Relaxed structures from a DFT study of SiBr2I adsorbed on Si-terminated TiSi(210) (axes b < c < a)

They can include metastable forms and reference structures, such as a clean host or a free molecule. Learned potentials proposed many of the starting structures, and made any amorphous part.

A slab (Br2ISi33Ti32), relaxed in rev-vdW-DF2 with the first 36 atoms held:
68
Lattice="10.9641 0 0 -4.5495 8.8918 0 0 0 25" pbc="T T F"
Si -0.157 1.901 6
Si 4.657 3.206 6
Si -2.432 6.347 6
Si 2.382 7.652 6
Ti 2.087 3.151 6.142
Ti 6.984 4.295 6.142
Ti -0.188 7.597 6.142
Ti 4.709 8.741 6.142
Ti 1.447 0.019 6.636
Ti 6.344 1.162 6.636
Ti -0.828 4.465 6.636
Ti 4.069 5.608 6.636
Si 3.774 1.107 6.778
Si 8.588 2.413 6.778
Si 1.499 5.553 6.778
Si 6.313 6.859 6.778
Si 8.401 0.67 8.426
Si 2.251 1.975 8.426
Si 6.126 5.116 8.426
Si -0.024 6.421 8.426
Ti -0.319 1.92 8.568
Ti 4.578 3.064 8.568
Ti -2.594 6.366 8.568
Ti 2.303 7.51 8.568
Ti 7.73 3.234 9.062
Ti 1.663 4.377 9.062
Ti 5.455 7.68 9.062
Ti -0.612 8.823 9.062
Si 6.182 1.181 9.204
Si -0.907 4.322 9.204
Si 3.907 5.627 9.204
Si -3.182 8.768 9.204
Si -0.155 0.744 10.852
Si 3.72 3.885 10.852
Si -2.43 5.19 10.852
Si 1.445 8.331 10.852
Ti 8.238 0.697 11.037
Ti 2.165 1.828 11.015
Ti 5.963 5.128 11.035
Ti -0.108 6.285 11.04
Ti 5.336 2.024 11.499
Ti -0.739 3.142 11.496
Ti 3.043 6.44 11.484
Ti -3.007 7.591 11.489
Si 1.517 4.353 11.615
Si 7.64 3.127 11.677
Si 5.364 7.556 11.652
Si -0.761 8.833 11.678
Ti -0.216 0.626 13.344
Ti 3.602 3.956 13.349
Ti -2.47 5.099 13.355
Ti 1.316 8.377 13.353
Si 3.868 8.362 13.411
Si 1.327 2.732 13.481
Si 6.194 3.955 13.537
Si -0.943 7.175 13.509
Ti 0.655 5.269 13.758
Ti 7.871 1.89 13.94
Ti 5.572 6.388 13.927
Ti 2.941 0.822 14.023
Si 5.243 1.881 14.139
Si -0.906 3.208 14.144
Si 2.904 6.314 14.136
Si -3.185 7.585 14.11
Si 10.003 0.199 15.633
Br 7.959 1.149 16.52
Br 5.285 6.841 16.569
I 2.757 0.859 16.685

A slab (Br2ISi33Ti32), relaxed in rev-vdW-DF2 with the first 36 atoms held:
68
Lattice="10.9641 0 0 -4.5495 8.8918 0 0 0 25" pbc="T T F"
Si -0.157 1.901 6
Si 4.657 3.206 6
Si -2.432 6.347 6
Si 2.382 7.652 6
Ti 2.087 3.151 6.142
Ti 6.984 4.295 6.142
Ti -0.188 7.597 6.142
Ti 4.709 8.741 6.142
Ti 1.447 0.019 6.636
Ti 6.344 1.162 6.636
Ti -0.828 4.465 6.636
Ti 4.069 5.608 6.636
Si 3.774 1.107 6.778
Si 8.588 2.413 6.778
Si 1.499 5.553 6.778
Si 6.313 6.859 6.778
Si 8.401 0.67 8.426
Si 2.251 1.975 8.426
Si 6.126 5.116 8.426
Si -0.024 6.421 8.426
Ti -0.319 1.92 8.568
Ti 4.578 3.064 8.568
Ti -2.594 6.366 8.568
Ti 2.303 7.51 8.568
Ti 7.73 3.234 9.062
Ti 1.663 4.377 9.062
Ti 5.455 7.68 9.062
Ti -0.612 8.823 9.062
Si 6.182 1.181 9.204
Si -0.907 4.322 9.204
Si 3.907 5.627 9.204
Si -3.182 8.768 9.204
Si -0.155 0.744 10.852
Si 3.72 3.885 10.852
Si -2.43 5.19 10.852
Si 1.445 8.331 10.852
Ti 8.235 0.701 11.028
Ti 2.167 1.827 11.033
Ti 5.958 5.134 11.043
Ti -0.104 6.277 11.027
Ti 5.328 2.012 11.515
Ti -0.744 3.146 11.5
Ti 3.051 6.446 11.49
Ti -3.009 7.583 11.491
Si 1.518 4.355 11.618
Si -0.756 8.809 11.623
Si 7.633 3.129 11.685
Si 5.365 7.569 11.656
Ti 1.302 8.382 13.347
Ti -0.228 0.646 13.359
Ti 3.588 3.95 13.351
Ti -2.485 5.108 13.353
Si 3.87 8.367 13.413
Si 1.314 2.748 13.511
Si 6.177 3.94 13.541
Si -0.962 7.188 13.509
Ti 2.929 0.837 13.782
Ti 0.657 5.287 13.757
Ti 5.578 6.38 13.923
Ti 7.875 1.896 13.959
Si -0.915 3.244 14.144
Si 2.915 6.321 14.149
Si -3.186 7.646 14.136
Si 5.202 1.868 14.181
Si 10.302 0.551 15.815
Br 8.055 1.307 16.527
I 5.393 6.905 16.753
Br 0.592 1.475 17.485

A slab (Br2ISi33Ti32), relaxed in rev-vdW-DF2 with the first 36 atoms held:
68
Lattice="10.9641 0 0 -4.5495 8.8918 0 0 0 25" pbc="T T F"
Si -0.157 1.901 6
Si 4.657 3.206 6
Si -2.432 6.347 6
Si 2.382 7.652 6
Ti 2.087 3.151 6.142
Ti 6.984 4.295 6.142
Ti -0.188 7.597 6.142
Ti 4.709 8.741 6.142
Ti 1.447 0.019 6.636
Ti 6.344 1.162 6.636
Ti -0.828 4.465 6.636
Ti 4.069 5.608 6.636
Si 3.774 1.107 6.778
Si 8.588 2.413 6.778
Si 1.499 5.553 6.778
Si 6.313 6.859 6.778
Si 8.401 0.67 8.426
Si 2.251 1.975 8.426
Si 6.126 5.116 8.426
Si -0.024 6.421 8.426
Ti -0.319 1.92 8.568
Ti 4.578 3.064 8.568
Ti -2.594 6.366 8.568
Ti 2.303 7.51 8.568
Ti 7.73 3.234 9.062
Ti 1.663 4.377 9.062
Ti 5.455 7.68 9.062
Ti -0.612 8.823 9.062
Si 6.182 1.181 9.204
Si -0.907 4.322 9.204
Si 3.907 5.627 9.204
Si -3.182 8.768 9.204
Si -0.155 0.744 10.852
Si 3.72 3.885 10.852
Si -2.43 5.19 10.852
Si 1.445 8.331 10.852
Ti 8.236 0.7 11.028
Ti 2.167 1.827 11.033
Ti 5.958 5.133 11.041
Ti -0.103 6.277 11.028
Ti 5.328 2.013 11.515
Ti -0.744 3.146 11.501
Ti 3.05 6.446 11.491
Ti -3.009 7.583 11.488
Si 1.517 4.353 11.618
Si -0.756 8.81 11.625
Si 7.633 3.13 11.685
Si 5.365 7.566 11.656
Ti 1.305 8.389 13.349
Ti -0.221 0.634 13.358
Ti 3.587 3.95 13.351
Ti -2.479 5.108 13.353
Si 3.87 8.372 13.419
Si 1.314 2.742 13.514
Si 6.177 3.951 13.541
Si -0.948 7.186 13.509
Ti 2.934 0.837 13.79
Ti 0.659 5.279 13.759
Ti 5.578 6.393 13.936
Ti 7.87 1.902 13.951
Si -0.914 3.233 14.15
Si 2.915 6.321 14.146
Si -3.171 7.635 14.118
Si 5.203 1.877 14.182
Si 10.427 0.353 15.812
Br 5.442 6.922 16.568
I 8.044 1.278 16.727
Br 0.897 1.046 17.457

A slab (Br2ISi33Ti32), relaxed in rev-vdW-DF2 with the first 36 atoms held:
68
Lattice="10.9641 0 0 -4.5495 8.8918 0 0 0 25" pbc="T T F"
Si -0.157 1.901 6
Si 4.657 3.206 6
Si -2.432 6.347 6
Si 2.382 7.652 6
Ti 2.087 3.151 6.142
Ti 6.984 4.295 6.142
Ti -0.188 7.597 6.142
Ti 4.709 8.741 6.142
Ti 1.447 0.019 6.636
Ti 6.344 1.162 6.636
Ti -0.828 4.465 6.636
Ti 4.069 5.608 6.636
Si 3.774 1.107 6.778
Si 8.588 2.413 6.778
Si 1.499 5.553 6.778
Si 6.313 6.859 6.778
Si 8.401 0.67 8.426
Si 2.251 1.975 8.426
Si 6.126 5.116 8.426
Si -0.024 6.421 8.426
Ti -0.319 1.92 8.568
Ti 4.578 3.064 8.568
Ti -2.594 6.366 8.568
Ti 2.303 7.51 8.568
Ti 7.73 3.234 9.062
Ti 1.663 4.377 9.062
Ti 5.455 7.68 9.062
Ti -0.612 8.823 9.062
Si 6.182 1.181 9.204
Si -0.907 4.322 9.204
Si 3.907 5.627 9.204
Si -3.182 8.768 9.204
Si -0.155 0.744 10.852
Si 3.72 3.885 10.852
Si -2.43 5.19 10.852
Si 1.445 8.331 10.852
Ti 8.239 0.696 11.037
Ti 2.165 1.829 11.014
Ti 5.963 5.129 11.032
Ti -0.109 6.287 11.043
Ti 5.335 2.025 11.491
Ti -0.738 3.141 11.498
Ti 3.042 6.441 11.484
Ti -3.007 7.59 11.487
Si 1.516 4.353 11.615
Si 7.64 3.127 11.671
Si 5.361 7.558 11.651
Si -0.761 8.835 11.687
Ti 3.601 3.955 13.347
Ti -0.214 0.622 13.35
Ti -2.467 5.095 13.352
Ti 1.319 8.375 13.355
Si 3.869 8.363 13.424
Si 1.325 2.73 13.477
Si 6.193 3.954 13.528
Si -0.942 7.176 13.517
Ti 0.654 5.266 13.76
Ti 7.866 1.896 13.924
Ti 5.568 6.379 13.918
Ti 2.93 0.82 14.07
Si 5.239 1.882 14.119
Si 2.905 6.311 14.136
Si -3.189 7.573 14.1
Si -0.906 3.202 14.151
Si 10.035 0.16 15.646
Br 2.791 0.887 16.492
Br 5.324 6.79 16.562
I 7.841 1.196 16.703

A slab (Br2ISi33Ti32), relaxed in rev-vdW-DF2 with the first 36 atoms held:
68
Lattice="10.9641 0 0 -4.5495 8.8918 0 0 0 25" pbc="T T F"
Si -0.157 1.901 6
Si 4.657 3.206 6
Si -2.432 6.347 6
Si 2.382 7.652 6
Ti 2.087 3.151 6.142
Ti 6.984 4.295 6.142
Ti -0.188 7.597 6.142
Ti 4.709 8.741 6.142
Ti 1.447 0.019 6.636
Ti 6.344 1.162 6.636
Ti -0.828 4.465 6.636
Ti 4.069 5.608 6.636
Si 3.774 1.107 6.778
Si 8.588 2.413 6.778
Si 1.499 5.553 6.778
Si 6.313 6.859 6.778
Si 8.401 0.67 8.426
Si 2.251 1.975 8.426
Si 6.126 5.116 8.426
Si -0.024 6.421 8.426
Ti -0.319 1.92 8.568
Ti 4.578 3.064 8.568
Ti -2.594 6.366 8.568
Ti 2.303 7.51 8.568
Ti 7.73 3.234 9.062
Ti 1.663 4.377 9.062
Ti 5.455 7.68 9.062
Ti -0.612 8.823 9.062
Si 6.182 1.181 9.204
Si -0.907 4.322 9.204
Si 3.907 5.627 9.204
Si -3.182 8.768 9.204
Si -0.155 0.744 10.852
Si 3.72 3.885 10.852
Si -2.43 5.19 10.852
Si 1.445 8.331 10.852
Ti 8.238 0.681 11.036
Ti 2.167 1.84 11.04
Ti 5.963 5.143 11.037
Ti -0.11 6.274 11.015
Ti 5.318 1.994 11.484
Ti -0.733 3.145 11.49
Ti 3.061 6.469 11.499
Ti -3.014 7.588 11.495
Si -0.758 8.799 11.614
Si 7.639 3.11 11.652
Si 1.514 4.387 11.679
Si 5.365 7.572 11.677
Ti -2.49 5.073 13.343
Ti 1.327 8.401 13.349
Ti -0.195 0.653 13.355
Ti 3.592 3.93 13.352
Si 6.143 3.916 13.411
Si 1.332 2.73 13.511
Si -0.948 7.178 13.479
Si 3.919 8.4 13.537
Ti 2.93 0.823 13.758
Ti 7.847 1.942 13.926
Ti 5.596 6.335 13.94
Ti 0.665 5.269 14.023
Si 5.18 1.868 14.135
Si -0.91 3.14 14.111
Si 2.969 6.325 14.138
Si -3.18 7.654 14.143
Si 7.728 4.645 15.634
Br 5.685 5.606 16.518
Br 7.55 2.4 16.572
I 0.474 5.339 16.681
